Relaxed structures: P42/mnm TaO2(110) on P4/nmm ZrSiSe(001)

5 cells of TaO2(110) on 8 of ZrSiSe(001), with [1-10] along [100]; the film is strained by +3.2% and +1.2% in the plane and −0.6% along its normal. The learned potential PET-MAD placed the film on the substrate, for up to three pairs of terminations. DFT then relaxed up to 6 Å on each side of the interface, with the rest of the substrate held and the rest of the film rigid, and the same atoms of each slab alone.

The interface (80 O, 32 Se, 32 Si, 40 Ta and 32 Zr atoms), relaxed in r2SCAN+rVV10:
216
Lattice="7.2191 0 0 0 14.4381 0 0 0 43.2" pbc="T T F"
Se 1.802 0.002 6.701
Se 5.412 0.002 6.701
Se 1.802 3.612 6.701
Se 5.412 3.612 6.701
Se 1.802 7.221 6.701
Se 5.412 7.221 6.701
Se 1.802 10.831 6.701
Se 5.412 10.831 6.701
Zr 3.607 1.806 7.83
Zr 7.217 1.806 7.83
Zr 3.607 5.416 7.83
Zr 7.217 5.416 7.83
Zr 3.607 9.025 7.83
Zr 7.217 9.025 7.83
Zr 3.607 12.635 7.83
Zr 7.217 12.635 7.83
Si 3.607 0.001 9.975
Si 7.217 0.001 9.975
Si 1.801 1.804 9.975
Si 5.41 1.804 9.975
Si 3.607 3.61 9.975
Si 7.217 3.61 9.975
Si 1.801 5.413 9.975
Si 5.41 5.413 9.975
Si 3.607 7.22 9.975
Si 7.217 7.22 9.975
Si 1.801 9.023 9.975
Si 5.41 9.023 9.975
Si 3.607 10.829 9.975
Si 7.217 10.829 9.975
Si 1.801 12.632 9.975
Si 5.41 12.632 9.975
Zr 1.805 0 12.127
Zr 5.414 0 12.127
Zr 1.805 3.61 12.127
Zr 5.414 3.61 12.127
Zr 1.805 7.219 12.127
Zr 5.414 7.219 12.127
Zr 1.805 10.829 12.127
Zr 5.414 10.829 12.127
Se 0 1.805 13.161
Se 3.61 1.805 13.161
Se 0 5.414 13.161
Se 3.61 5.414 13.161
Se 0 9.024 13.161
Se 3.61 9.024 13.161
Se 0 12.633 13.161
Se 3.61 12.633 13.161
Se 1.805 0 15.325
Se 5.414 0 15.325
Se 1.805 3.61 15.325
Se 5.414 3.61 15.325
Se 1.805 7.219 15.325
Se 5.414 7.219 15.325
Se 1.805 10.829 15.325
Se 5.414 10.829 15.325
Zr 0 1.805 16.358
Zr 3.61 1.805 16.358
Zr 0 5.414 16.358
Zr 3.61 5.414 16.358
Zr 0 9.024 16.358
Zr 3.61 9.024 16.358
Zr 0 12.633 16.358
Zr 3.61 12.633 16.358
Si 1.814 1.8 18.506
Si 5.4 1.797 18.547
Si 3.618 3.608 18.518
Si 7.204 3.608 18.506
Si 1.813 5.415 18.502
Si 5.403 5.412 18.538
Si 3.614 7.222 18.518
Si 7.206 7.22 18.511
Si 1.814 9.026 18.507
Si 5.402 9.027 18.539
Si 3.617 10.827 18.522
Si 7.208 10.828 18.506
Si 1.818 12.631 18.505
Si 5.404 12.634 18.543
Si 3.622 14.434 18.53
Si 7.207 14.435 18.513
Zr 1.806 3.614 20.617
Zr 1.801 7.221 20.629
Zr 1.81 10.831 20.631
Zr 1.811 14.421 20.63
Zr 5.403 3.609 20.685
Zr 5.396 7.22 20.678
Zr 5.405 10.837 20.678
Zr 5.413 14.418 20.707
Se 0.047 1.778 21.614
Se 0.044 5.391 21.629
Se 0.065 12.644 21.633
Se 0.037 9.057 21.66
Se 3.549 5.464 21.869
Se 3.53 8.98 21.947
Se 3.49 1.831 21.953
Se 3.526 12.585 21.98
O 5.949 3.197 23.666
O 6.003 0.016 23.799
O 6.002 11.798 23.912
O 5.954 6.128 24.001
O 5.88 8.737 24.047
O 1.251 10.36 24.619
Ta 6.168 1.596 24.73
O 1.209 4.502 24.672
O 0.997 1.656 24.777
Ta 6.489 4.578 24.824
Ta 6.535 10.29 24.804
Ta 2.639 2.882 24.932
O 3.842 4.478 24.877
Ta 2.615 8.771 24.935
O 3.807 10.385 24.881
Ta 2.627 12.011 24.953
Ta 2.55 0.218 25.092
O 4.163 1.611 25.077
Ta 2.595 6.062 25.062
O 1.007 7.403 25.057
O 0.95 13.191 25.103
O 4.15 13.24 25.349
Ta 6.141 13.197 25.399
O 4.108 7.407 25.475
Ta 6.095 7.429 25.514
O 6.214 3.145 26.298
O 6.263 0.51 26.379
O 6.233 11.481 26.384
O 6.349 5.682 26.459
O 6.507 9.105 26.452
O 2.422 3.076 26.824
O 2.411 8.872 26.876
O 2.454 11.796 26.915
O 2.447 0.205 27.037
O 2.411 5.972 26.978
Ta 6.095 0.053 28.33
Ta 6.028 3.086 28.286
Ta 6.093 11.883 28.344
Ta 2.388 1.75 28.411
O 4.588 1.712 28.378
Ta 2.39 4.438 28.399
O 4.591 4.474 28.379
Ta 6.075 6.133 28.384
Ta 2.47 7.509 28.44
Ta 6.076 8.752 28.367
Ta 2.431 10.301 28.378
O 4.583 10.294 28.37
O 0.371 1.708 28.453
O 0.377 4.46 28.479
O 0.478 7.396 28.489
O 4.418 7.396 28.477
O 0.435 10.341 28.492
Ta 2.481 13.13 28.461
O 0.499 13.215 28.481
O 4.45 13.211 28.46
O 2.484 0.206 29.886
O 2.484 3.093 29.886
O 2.484 5.981 29.886
O 2.484 8.869 29.886
O 2.484 11.756 29.886
O 6.099 0.206 30.407
O 6.099 3.094 30.407
O 6.099 5.982 30.407
O 6.099 8.869 30.407
O 6.099 11.757 30.407
Ta 6.093 1.649 31.838
Ta 6.093 4.537 31.838
Ta 6.093 7.425 31.838
Ta 6.093 10.312 31.838
Ta 6.093 13.2 31.838
Ta 2.484 0.207 31.907
O 4.039 1.647 31.934
Ta 2.484 3.094 31.907
O 4.039 4.535 31.934
Ta 2.484 5.982 31.907
O 4.039 7.422 31.934
Ta 2.484 8.87 31.907
O 4.039 10.31 31.934
Ta 2.484 11.757 31.907
O 4.039 13.198 31.934
O 0.926 1.647 31.951
O 0.926 4.535 31.951
O 0.926 7.422 31.951
O 0.926 10.31 31.951
O 0.926 13.198 31.951
O 6.076 0.207 33.36
O 6.076 3.094 33.36
O 6.076 5.982 33.36
O 6.076 8.87 33.36
O 6.076 11.757 33.36
O 2.504 0.204 34.021
O 2.504 3.092 34.021
O 2.504 5.979 34.021
O 2.504 8.867 34.021
O 2.504 11.755 34.021
Ta 6.118 0.196 35.209
Ta 6.118 3.083 35.209
Ta 6.118 5.971 35.209
Ta 6.118 8.859 35.209
Ta 6.118 11.746 35.209
Ta 2.521 1.648 35.491
Ta 2.521 4.535 35.491
Ta 2.521 7.423 35.491
Ta 2.521 10.311 35.491
Ta 2.521 13.198 35.491
O 0.36 1.643 35.585
O 4.655 1.644 35.599
O 0.36 4.531 35.585
O 4.655 4.531 35.599
O 0.36 7.419 35.585
O 4.655 7.419 35.599
O 0.36 10.306 35.585
O 4.655 10.307 35.599
O 0.36 13.194 35.585
O 4.655 13.194 35.599
O 2.497 0.203 36.727
O 2.497 3.091 36.727
O 2.497 5.978 36.727
O 2.497 8.866 36.727
O 2.497 11.754 36.727

The strained slab of P42/mnm TaO2(110) alone (80 O and 40 Ta atoms), relaxed in r2SCAN+rVV10:
120
Lattice="7.2191 0 0 0 14.4381 0 0 0 26.88" pbc="T T F"
O 6.03 0.044 6.948
O 6.035 2.927 6.894
O 6.026 11.586 6.919
O 6.043 5.986 7.105
O 6.048 8.581 7.128
O 1.029 4.346 8.032
O 3.862 4.353 8.049
Ta 5.952 4.445 8.038
O 1.142 10.178 7.986
O 3.813 10.162 8.037
Ta 5.788 10.1 8.068
O 3.946 13.018 8.145
O 0.828 1.483 8.22
O 3.987 1.495 8.186
Ta 6.024 1.515 8.151
O 0.833 13.049 8.215
Ta 6.018 13.03 8.152
Ta 2.403 2.802 8.287
Ta 2.358 11.739 8.276
Ta 2.41 0.097 8.373
Ta 2.431 5.947 8.392
Ta 2.429 8.534 8.411
O 4.05 7.261 8.548
O 0.798 7.259 8.592
Ta 6.071 7.268 8.729
O 5.993 0.031 9.62
O 6.015 2.89 9.627
O 5.988 11.628 9.619
O 6.026 5.494 9.692
O 6.009 9.036 9.7
O 2.409 11.608 10.143
O 2.412 2.89 10.174
O 2.429 0.054 10.293
O 2.408 5.842 10.331
O 2.4 8.68 10.348
Ta 6.023 2.871 11.646
Ta 6.022 0.059 11.668
O 0.359 1.499 11.68
O 4.465 1.502 11.693
Ta 2.417 1.564 11.744
O 0.312 4.328 11.717
Ta 2.412 4.291 11.704
O 4.511 4.331 11.715
Ta 6.021 5.954 11.654
Ta 6.022 8.563 11.66
O 0.298 10.205 11.714
O 4.52 10.203 11.713
Ta 2.407 10.259 11.704
Ta 6.019 11.644 11.656
Ta 2.417 12.95 11.724
O 0.343 13.019 11.668
O 4.479 13.021 11.683
Ta 2.409 7.24 11.817
O 0.436 7.267 11.803
O 4.39 7.266 11.787
O 2.409 0.042 13.195
O 2.409 2.929 13.195
O 2.409 5.817 13.195
O 2.409 8.705 13.195
O 2.409 11.592 13.195
O 6.024 0.042 13.715
O 6.024 2.93 13.715
O 6.024 5.817 13.715
O 6.024 8.705 13.715
O 6.024 11.593 13.715
Ta 6.018 1.485 15.146
Ta 6.018 4.373 15.146
Ta 6.018 7.26 15.146
Ta 6.018 10.148 15.146
Ta 6.018 13.036 15.146
Ta 2.408 0.042 15.215
O 3.963 1.483 15.243
Ta 2.408 2.93 15.215
O 3.963 4.371 15.243
Ta 2.408 5.818 15.215
O 3.963 7.258 15.243
Ta 2.408 8.705 15.215
O 3.963 10.146 15.243
Ta 2.408 11.593 15.215
O 3.963 13.034 15.243
O 0.851 1.483 15.259
O 0.851 4.371 15.259
O 0.851 7.258 15.259
O 0.851 10.146 15.259
O 0.851 13.034 15.259
O 6.001 0.043 16.668
O 6.001 2.93 16.668
O 6.001 5.818 16.668
O 6.001 8.706 16.668
O 6.001 11.593 16.668
O 2.429 0.04 17.329
O 2.429 2.927 17.329
O 2.429 5.815 17.329
O 2.429 8.703 17.329
O 2.429 11.59 17.329
Ta 6.043 0.032 18.517
Ta 6.043 2.919 18.517
Ta 6.043 5.807 18.517
Ta 6.043 8.694 18.517
Ta 6.043 11.582 18.517
Ta 2.445 1.484 18.799
Ta 2.445 4.371 18.799
Ta 2.445 7.259 18.799
Ta 2.445 10.147 18.799
Ta 2.445 13.034 18.799
O 0.285 1.479 18.894
O 4.58 1.48 18.907
O 0.285 4.367 18.894
O 4.58 4.367 18.907
O 0.285 7.254 18.894
O 4.58 7.255 18.907
O 0.285 10.142 18.894
O 4.58 10.143 18.907
O 0.285 13.03 18.894
O 4.58 13.03 18.907
O 2.422 0.039 20.036
O 2.422 2.927 20.036
O 2.422 5.814 20.036
O 2.422 8.702 20.036
O 2.422 11.59 20.036
